Relaxed crystal structures

AuInTe2 (I-42d), relaxed in HSE06+D3:
{"group": "I-42d", "cell": {"a": 6.33, "c": 12.637}, "sites": [["Au", "4a", 0, 0, 0], ["In", "4b", 0, 0, 0.5], ["Te", "8d", 0.2401, 0.25, 0.125]]}

AuInTe2 (I-42d), relaxed in r2SCAN:
{"group": "I-42d", "cell": {"a": 6.44, "c": 12.874}, "sites": [["Au", "4a", 0, 0, 0], ["In", "4b", 0, 0, 0.5], ["Te", "8d", 0.2375, 0.25, 0.125]]}

In2SbAs (P-4m2), relaxed in HSE06+D3:
{"group": "P-4m2", "cell": {"a": 4.408, "c": 6.234}, "sites": [["As", "1a", 0, 0, 0], ["Sb", "1c", 0.5, 0.5, 0.5], ["In", "2g", 0, 0.5, 0.2332]]}

In2SbAs (Pmc21), relaxed in HSE06+D3:
{"group": "Pmc2_1", "cell": {"a": 4.393, "b": 7.617, "c": 7.231}, "sites": [["As", "2a", 0, 0.3375, 0], ["Sb", "2b", 0.5, 0.8313, 0.0014], ["In", "2a", 0, 0.3453, 0.3625], ["In", "2b", 0.5, 0.82, 0.3865]]}
